Relaxed structures: amorphous Ge7Te77Se16

A learned potential made each cell by melting and quenching, and DFT then relaxed it at 0 K.

A cell of the glass, with its volume free (7 Ge, 16 Se and 77 Te atoms), relaxed in r2SCAN+rVV10:
100
Lattice="15.303 0 0 0 15.303 0 0 0 15.303" pbc="T T T"
Te 11.166 11.84 0.257
Te 4.294 10.246 0.536
Te 1.565 4.377 0.596
Te 13.867 11.367 0.731
Te 1.516 13.968 0.723
Te 1.717 7.186 0.779
Se 4.663 1.32 0.975
Te 9.134 4.286 1.01
Te 11.237 15.124 1.084
Te 4.253 14.126 1.379
Se 6.011 6.776 1.457
Te 13.973 7.453 1.639
Te 1.995 11.065 1.837
Ge 7.544 10.845 1.995
Te 8.414 1.903 2.12
Se 7.773 13.201 2.468
Te 13.158 5.06 2.743
Te 14.737 1.684 2.882
Se 9.319 9.54 2.889
Se 5.418 10.26 2.868
Te 10.348 5.779 3.017
Te 5.819 2.369 3.057
Te 4.438 5.478 3.091
Te 11.998 1.445 3.236
Te 13.813 11.402 3.477
Te 0.487 14.504 3.543
Te 2.873 7.704 3.843
Te 13.237 8.687 4.06
Te 7.672 6.906 4.305
Ge 7.12 13.113 4.772
Te 2.665 3.235 4.898
Ge 9.221 10.25 5.163
Te 1.377 11.503 5.199
Te 4.884 14.406 5.247
Te 0.96 5.423 5.299
Te 10.771 12.34 5.339
Te 10.141 3.713 5.561
Se 6.944 10.854 5.577
Te 7.449 4.54 5.719
Te 3.855 11.141 6.349
Te 8.916 14.184 6.307
Te 14.989 15.223 6.396
Te 14.163 4.031 6.547
Te 9.406 7.996 6.475
Te 3.731 8.325 6.492
Se 6.201 0.691 6.81
Te 15.004 8.331 6.78
Te 12.229 0.653 7.03
Te 4.219 3.496 7.264
Te 15.072 12.583 7.287
Te 12.748 6.894 7.5
Te 9.454 2.142 7.812
Se 11.352 9.013 8.163
Te 2.48 5.428 8.381
Te 2.49 0.513 8.818
Ge 4.981 15.158 8.768
Te 0.176 3.441 8.926
Se 5.667 12.893 9.004
Te 6.769 8.956 9.292
Te 8.652 11.024 9.316
Te 2.601 9.503 9.412
Te 13.205 1.498 9.487
Te 11.218 3.725 9.599
Te 0.445 7.658 9.552
Te 12.544 12.972 9.646
Te 8.832 5.678 9.686
Te 13.953 10.521 10.103
Te 1.594 13.548 10.139
Se 9.192 14.47 10.107
Te 7.307 3.316 10.496
Ge 6.95 13.841 10.773
Se 5.805 0.679 10.895
Te 3.615 4.747 10.959
Te 11.758 8.61 11.127
Te 13.021 5.208 11.412
Te 9.614 10.554 11.848
Te 5.873 8.88 11.868
Te 3.234 10.144 12.003
Te 9.356 6.796 12.143
Te 1.855 6.411 12.31
Te 0.099 11.231 12.293
Ge 9.988 14.595 12.327
Te 12.194 12.983 12.468
Te 2.991 13.734 12.584
Se 10.58 1.535 12.674
Te 7.044 12.254 12.898
Te 2.933 1.153 12.972
Te 7.175 3.657 13.219
Se 13.884 14.851 13.358
Te 15.298 4.61 13.482
Te 11.251 4.828 13.522
Te 13.019 8.523 13.668
Se 8.334 14.188 14.002
Te 4.572 4.178 14.081
Ge 12.263 1.074 14.298
Te 4.416 7.049 14.765
Te 0.926 1.327 14.892
Te 10.613 9.132 14.86
Se 13.034 3.174 14.981
Se 7.619 10.165 15.091

A cell of the glass, with its volume free (7 Ge, 16 Se and 77 Te atoms), relaxed in r2SCAN+rVV10:
100
Lattice="15.1917 0 0 0 15.1917 0 0 0 15.1917" pbc="T T T"
Te 0.831 5.975 0.278
Te 3.348 10.226 0.291
Ge 13.155 2.899 0.66
Te 3.663 15.143 0.688
Te 6.976 6.813 0.846
Te 13.353 6.045 0.873
Te 12.664 8.916 0.964
Te 11.585 11.997 1.26
Te 10.55 3.178 1.644
Te 5.803 11.069 1.555
Ge 15.172 11.732 1.659
Te 1.223 1.348 1.912
Te 8.364 9.23 1.91
Te 3.472 7.358 2.043
Te 7.111 2.252 2.09
Te 2.473 12.381 2.141
Te 7.452 14.597 2.165
Te 14.894 9.357 2.667
Se 13.902 1.967 2.808
Te 10.633 7.666 3.011
Te 13.62 13.297 3.01
Te 3.856 4.762 3.162
Te 9.716 11.739 3.269
Te 11.094 1.083 3.477
Te 1.219 4.085 3.601
Te 5.089 8.614 3.993
Te 12.596 5.013 4.387
Te 1.01 14.165 4.376
Te 7.193 4.983 4.601
Te 8.656 1.087 4.766
Se 4.714 13.726 4.971
Te 8.656 7.217 5.091
Te 11.288 10.05 5.115
Te 14.623 6.679 5.188
Te 2.857 9.977 5.193
Te 6.967 10.592 5.699
Te 13.963 0.932 5.822
Se 5.256 2.197 5.921
Te 9.143 3.501 6.19
Ge 4.619 11.637 6.197
Te 0.728 12.1 6.345
Te 1.16 3.29 6.385
Te 12.6 3.412 6.67
Ge 4.758 0.038 6.8
Te 2.899 5.44 6.825
Te 13.221 8.304 6.929
Te 11.961 12.066 7.074
Te 9.475 13.113 7.614
Se 2.619 0.283 7.788
Se 5.945 7.312 7.793
Te 5.39 3.397 8.191
Te 8.037 10.865 8.279
Ge 2.146 13.209 8.272
Te 13.241 14.896 8.304
Se 9.435 1.853 8.351
Te 8.349 6.533 8.361
Se 6.436 14.624 8.379
Te 11.946 6.26 8.533
Te 4.246 11.797 8.791
Ge 7.15 1.639 9.013
Se 2.692 8.469 9.003
Te 1.486 6.09 9.145
Te 13.518 2.183 9.64
Te 0.938 3.026 9.61
Te 10.695 8.458 9.683
Ge 4.869 7.871 9.865
Se 0.878 13.485 10.298
Te 10.542 4.025 10.557
Te 14.454 10.695 10.666
Te 7.918 5.099 10.774
Se 4.769 5.761 11.014
Se 5.768 9.616 11.121
Te 9.763 0.359 11.437
Se 7.231 1.566 11.387
Te 9.671 11.451 11.406
Se 12.442 9.231 11.467
Se 8.109 13.476 11.47
Te 12.097 13.771 11.545
Te 1.401 9.219 11.694
Te 4.483 15.056 11.66
Te 14.135 6.469 11.936
Te 2.701 12.947 12.025
Se 13.211 0.83 12.263
Te 3.149 2.143 12.387
Te 11.942 4.928 12.852
Te 0.741 4.678 12.981
Te 3.923 6.772 13.233
Te 6.18 8.37 13.548
Te 10.554 7.965 13.764
Te 9.043 10.31 14.1
Te 9.983 1.833 14.336
Se 0.624 9.467 14.279
Te 14.667 11.784 14.252
Te 5.934 12.377 14.269
Te 7.119 2.574 14.542
Te 9.072 5.678 14.58
Te 8.113 14.051 14.761
Te 12.983 0.257 14.889
Te 0.636 15.03 14.867
Te 4.029 2.616 15.021

A cell of the glass, with its volume free (7 Ge, 16 Se and 77 Te atoms), relaxed in r2SCAN+rVV10:
100
Lattice="15.3352 0 0 0 15.3352 0 0 0 15.3352" pbc="T T T"
Te 7.538 10.92 0.255
Te 14.668 2.975 0.526
Se 7.065 3.105 0.609
Se 1.588 6.422 0.91
Te 3.777 0.868 1.038
Ge 8.445 5.021 1.149
Ge 8.614 1.429 1.374
Te 5.044 10.811 1.448
Te 9.228 9.145 1.512
Se 7.539 14.676 1.722
Se 10.619 4.325 1.752
Te 13.195 1.13 1.96
Te 4.072 6.395 2.041
Te 15 13.1 2.156
Ge 11.397 12.23 2.518
Te 15.129 6.146 2.678
Te 14.205 8.825 2.915
Te 2.138 12.203 3.142
Te 7.275 6.315 3.204
Te 5.297 0.187 3.382
Se 10.939 14.359 3.413
Se 9.948 10.673 3.542
Te 9.554 2.505 3.571
Te 2.962 2.918 3.577
Se 13.465 11.671 3.635
Te 15.267 0.408 3.704
Ge 8.57 13.648 3.895
Te 0.327 3.135 4.368
Te 11.185 6.054 4.531
Te 6.832 3.979 4.693
Te 2.809 6.14 4.683
Te 5.52 12.55 4.785
Se 3.377 0.909 5.139
Te 7.984 0.627 5.329
Te 2.776 8.962 5.33
Te 13.851 8.963 5.704
Te 1.431 11.834 5.775
Te 7.125 10.477 5.888
Te 12.43 4.058 5.974
Te 11.145 8.151 6.327
Se 10.311 12.887 6.347
Te 4.801 4.988 6.406
Te 5.865 7.958 6.431
Te 15.047 6.52 6.77
Te 3.794 13.181 6.902
Te 13.158 14.144 6.944
Te 10.145 0.569 7.177
Te 8.3 6.786 7.244
Te 0.229 0.258 7.312
Te 10.307 3.313 7.612
Te 1.679 8.257 7.814
Te 1.107 3.893 7.988
Te 5.378 1.932 8.147
Te 9.93 11.287 8.261
Te 13.797 11.864 8.27
Te 6.143 14.523 8.359
Te 7.099 11.17 8.935
Te 14.106 3.246 9.614
Te 2.538 5.521 9.641
Te 4.247 9.574 9.561
Te 7.52 2.407 9.875
Te 8.573 7.22 9.949
Te 0.753 0.112 10.008
Te 2.366 13.168 9.989
Ge 10.683 12.335 10.624
Te 11.926 0.431 10.701
Se 13.06 12.521 10.688
Te 6.448 5.602 10.754
Se 0.293 10.312 10.804
Te 4.838 14.17 10.816
Te 13.375 6.998 10.933
Te 10.808 2.888 11.086
Se 9.671 14.404 11.111
Te 3.614 3.502 11.313
Ge 2.529 9.728 11.466
Te 7.459 11.803 11.761
Te 14.58 4.607 11.918
Se 9.755 10.628 11.989
Te 5.198 7.603 12.314
Ge 15.036 8.533 12.294
Se 1.93 7.641 12.537
Te 6.881 2.574 12.613
Te 10.978 6.74 12.922
Se 3.134 11.263 13.221
Te 14.798 1.715 13.408
Te 2.039 0.581 13.47
Te 15.331 12.455 13.51
Te 7.193 15.317 13.451
Te 2.785 4.352 13.8
Te 10.928 3.354 13.876
Te 12.832 13.645 14.02
Te 5.162 5.746 14.445
Te 13.875 9.278 14.518
Te 4.782 14.336 14.458
Te 8.459 6.794 14.58
Te 12.881 6.737 14.947
Te 10.543 0.869 15.008
Te 3.368 9.467 15.091
Se 1.369 13.961 15.081
Te 11.196 11.829 15.282

A cell of the glass, with its volume free (7 Ge, 16 Se and 77 Te atoms), relaxed in r2SCAN+rVV10:
100
Lattice="15.2025 0 0 0 15.2025 0 0 0 15.2025" pbc="T T T"
Te 2.238 7.161 0.14
Te 13.888 8.8 0.415
Te 4.795 11.889 0.909
Te 1.163 14.874 0.876
Te 13.242 4.172 0.997
Te 10.258 4.506 1.428
Te 4.302 4.389 1.643
Te 10.678 7.797 1.562
Te 5.102 1.495 1.696
Te 8.218 14.722 1.734
Te 11.188 14.195 1.76
Te 14.195 13.216 1.931
Se 4.821 9.435 1.974
Te 10.393 10.575 2.1
Te 7.788 6.891 2.382
Te 1.784 3.782 2.709
Se 14.429 9.289 2.847
Se 13.864 2.484 3.152
Se 2.161 11.831 3.281
Te 7.232 12.604 3.324
Te 3.434 0.214 3.419
Te 7.769 1.646 3.49
Te 5.296 6.195 3.708
Te 12.612 11.007 3.745
Ge 3.533 10.01 3.892
Te 14.099 6.348 4.1
Te 10.434 4.428 4.476
Te 8.379 8.747 4.513
Te 14.712 14.281 4.612
Ge 13.094 4.046 4.742
Se 2.45 8.026 4.67
Te 10.227 1.655 4.921
Te 11.688 7.506 4.926
Te 11.236 13.618 4.926
Ge 0.978 12.231 5.314
Te 2.384 4.278 5.423
Se 5.12 10.747 5.518
Te 4.911 3.273 5.613
Te 8.499 13.621 5.588
Te 6.041 8.369 5.946
Te 4.652 0.547 5.957
Te 14.786 10.342 6.476
Ge 1.53 8.647 6.795
Se 13.456 3.387 7.024
Se 2.54 12.98 6.955
Te 8.559 10.866 7.383
Se 1.221 1.652 7.491
Te 11.324 10.74 7.507
Se 0.35 6.732 7.566
Te 11.638 7.314 7.673
Te 11.304 4.496 7.893
Te 7.863 3.396 7.96
Te 12.288 14.736 8.069
Se 3.229 9.318 8.304
Te 9.657 0.285 8.431
Te 6.639 5.774 8.607
Te 6.113 1.436 8.816
Ge 2.308 11.452 8.819
Te 0.46 14.766 8.838
Te 6.062 12.583 8.983
Se 3.284 4.671 9.119
Te 7.773 8.97 9.406
Ge 1.84 2.8 9.497
Ge 1.36 6.048 9.631
Se 3.807 12.636 10.242
Te 13.555 0.676 10.321
Te 14.958 4.11 10.408
Te 11.445 10.78 10.404
Te 13.882 9.535 10.539
Te 0.355 11.752 10.59
Te 9.731 6.657 10.877
Te 2.674 0.955 11.15
Te 7.257 11.136 11.05
Te 9.527 14.369 11.087
Se 1.681 7.808 11.198
Te 10.399 1.853 11.409
Te 11.911 5.007 11.386
Te 7.125 5.506 11.482
Te 4.367 7.187 11.557
Te 6.593 1.979 11.719
Te 6.71 14.492 12.6
Se 3.763 2.486 12.901
Te 1.188 5.469 13.443
Te 0.328 14.406 13.439
Te 3.98 11.43 13.482
Se 7.645 8.918 13.567
Te 10.966 11.178 13.737
Te 12.837 6.226 13.77
Te 10.25 7.699 13.808
Te 4.192 14.221 13.984
Te 4.704 8.127 14.115
Te 14.214 12.06 14.139
Te 10.836 13.988 14.081
Te 10.611 1.92 14.182
Te 13.506 2.058 14.436
Te 7.445 2.463 14.526
Te 1.651 2.918 14.537
Te 8.167 5.156 14.457
Te 1 9.894 14.487
Te 8.267 11.182 14.569

A cell of the glass, with its volume free (7 Ge, 16 Se and 77 Te atoms), relaxed in r2SCAN+rVV10:
100
Lattice="15.2909 0 0 0 15.2909 0 0 0 15.2909" pbc="T T T"
Te 9.607 10.979 0.049
Se 12.937 12.089 0.433
Te 11.879 5.728 0.475
Te 6.849 10.821 0.517
Se 12.777 1.417 0.577
Te 4.717 7.578 0.639
Se 1.279 2.588 0.674
Ge 15.042 0.767 0.973
Te 7.759 1.542 1.122
Te 2.777 9.88 1.333
Te 5.654 3.329 1.546
Te 2.993 5.706 1.684
Te 10.144 13.148 1.753
Se 9.707 2.94 1.936
Se 14.22 8.625 1.874
Te 1.147 12.271 2.235
Te 8.16 7.155 2.299
Ge 13.27 10.743 2.401
Te 4.059 0.054 2.54
Te 10.914 7.171 2.688
Ge 12.717 1.239 2.976
Te 14.792 4.887 3.007
Se 14.823 0.132 3.247
Te 6.952 10.838 3.259
Te 10.771 10.581 3.374
Te 7.532 13.526 3.757
Te 2.933 2.2 3.931
Se 10.908 15.284 3.926
Te 3.241 13.193 4.047
Te 12.587 3.611 4.138
Ge 9.711 2.232 4.306
Te 4.051 5.564 4.306
Se 7.322 1.431 4.367
Te 14.689 11.629 4.379
Te 4.512 8.209 4.849
Te 0.695 5.78 5.376
Te 7.462 8.249 5.57
Te 11.757 10.958 5.939
Te 5.642 13.857 5.926
Te 9.573 5.078 6.243
Te 10.371 7.79 6.258
Te 13.031 0.886 6.442
Te 3.94 1.754 6.431
Te 8.728 11.523 6.529
Te 13.641 6.719 6.567
Te 6.782 2.318 6.739
Se 6.019 11.445 6.669
Te 6.917 5.736 6.803
Te 0.254 1.772 6.875
Te 1.477 13.834 7.133
Te 0.28 9.663 7.291
Te 2.522 11.272 7.311
Te 3.211 7.068 7.772
Te 9.746 2.132 7.994
Te 9.718 14.572 8.033
Te 12.423 13.999 8.21
Te 13.31 4.778 8.679
Te 0.567 3.861 8.852
Te 5.625 7.553 9.09
Te 11.151 8.761 9.234
Te 8.912 11.142 9.394
Te 6.39 12.426 9.656
Te 7.865 3.343 9.812
Te 0.74 14.194 9.799
Se 4.404 0.493 9.949
Te 0.018 9.304 10.005
Te 1.641 6.684 10.088
Te 12.119 1.709 10.415
Te 9.892 5.203 10.611
Te 13.782 11.771 10.654
Te 4.831 4.305 10.805
Te 3.212 13.695 10.947
Te 8.213 8.786 11.012
Te 3.841 8.544 11.361
Ge 3.775 2.058 11.613
Te 12.844 6.474 11.606
Te 11.649 10.237 11.634
Se 1.411 2.286 12.019
Te 7.974 0.31 12.087
Te 13.658 0.459 12.34
Te 10.611 3.131 12.321
Te 2.008 10.732 12.327
Te 6.884 13.026 12.316
Te 6.142 9.843 12.541
Te 11.827 13.73 12.746
Te 4.628 6.012 13.221
Te 13.479 4.371 13.279
Te 0.899 7.673 13.569
Se 4.313 1.081 13.765
Te 11.869 8.007 13.953
Ge 1.974 1.293 14.094
Te 6.232 3.819 14.139
Te 9.864 15.248 14.067
Se 14.703 11.191 14.349
Se 8.605 4.903 14.418
Se 0.432 5.358 14.462
Te 3.525 11.531 14.581
Se 0.763 14.585 14.661
Ge 14.282 8.913 14.795
Te 8.187 7.36 14.851

A cell of the glass, with its volume free (7 Ge, 16 Se and 77 Te atoms), relaxed in r2SCAN+rVV10:
100
Lattice="15.1937 0 0 0 15.1937 0 0 0 15.1937" pbc="T T T"
Se 13.596 1.831 0.156
Te 4.053 11.381 0.164
Te 1.493 2.08 0.406
Te 12.399 13.545 0.446
Te 6.919 10.975 0.458
Te 13.625 11.039 0.474
Te 4.631 14.39 0.514
Te 4.242 2.582 0.629
Te 3.788 8.493 0.551
Te 11.114 4.767 0.86
Te 10.985 1.579 1.008
Te 15.183 5.477 1.296
Te 1.845 14.53 1.296
Se 11.701 7.276 1.536
Te 7.801 5.151 1.939
Te 8.12 1.897 1.983
Te 7.711 7.966 2.075
Te 13.986 14.46 2.54
Te 10.025 10.698 2.746
Te 2.402 11.622 2.7
Te 12.745 10.296 2.975
Te 10.062 13.476 2.976
Te 5.89 14.436 3.033
Te 14.884 2.931 3.2
Te 0.8 8.515 3.348
Te 5.36 8.202 3.555
Te 11.76 0.823 3.777
Se 2.828 5.291 3.829
Te 4.978 12.004 4.224
Te 5.529 4.525 4.341
Te 13.921 6.818 4.369
Se 2.926 1.751 4.633
Te 8.48 4.952 4.773
Te 12.617 3.368 4.877
Ge 1.529 3.622 4.89
Te 0.749 11.604 5.214
Te 2.592 7.785 5.344
Te 8.501 13.998 5.359
Te 1.566 14.335 5.419
Te 9.566 2.559 5.737
Te 7.518 11.497 5.782
Se 6.568 8.175 5.855
Te 10.248 8.175 5.877
Te 5.046 2.43 6.234
Te 12.679 14.137 6.224
Te 11.169 10.681 6.484
Te 2.619 10.355 6.855
Te 14.361 7.348 7.011
Te 5.093 6.442 7.074
Te 14.96 0.13 7.313
Te 0.579 4.134 7.278
Te 13.646 10.099 7.642
Te 10.795 0.301 7.906
Te 7.438 3.132 8.067
Se 5.996 14.86 8.141
Se 4.515 13.015 8.274
Te 11.947 5.498 8.532
Te 9.889 7.409 8.49
Te 3.151 4.121 8.606
Se 9.196 12.651 9.002
Te 4.246 8.223 9.065
Te 12.692 1.851 9.236
Se 0.741 12.483 9.391
Te 7.883 10.459 9.479
Ge 7.601 14.21 9.82
Te 2.648 1.227 9.901
Se 5.786 3.914 10.097
Te 8.725 1.406 10.319
Te 12.864 9.313 10.367
Te 6.617 7.605 10.459
Te 0.29 8.426 10.537
Ge 4.286 12.993 10.645
Se 12.378 13.196 10.572
Te 10.735 4.156 10.715
Te 2.484 5.63 10.913
Ge 1.35 10.813 10.994
Te 4.962 1.859 11.319
Se 3.723 10.743 11.323
Ge 14.654 13.265 11.28
Ge 12.464 0.281 11.355
Se 6.406 13.303 11.669
Se 2.823 14.531 11.741
Te 9.532 6.338 11.92
Te 9.318 10.109 11.921
Se 14.663 0.233 12.274
Te 13.971 4.379 12.406
Te 1.484 3.64 12.585
Te 10.386 0.957 12.775
Te 9.793 12.629 12.77
Te 11.986 7.405 12.919
Se 0.282 11.752 12.912
Te 5.644 7.855 13.088
Te 1.905 8.152 13.69
Te 6.761 5.159 13.981
Te 4.022 5.028 14.538
Te 7.182 2.164 14.619
Te 10.498 8.657 14.94
Ge 13.442 4.165 15.012
Te 14.668 7.928 15.014
Te 8.053 13.314 14.989
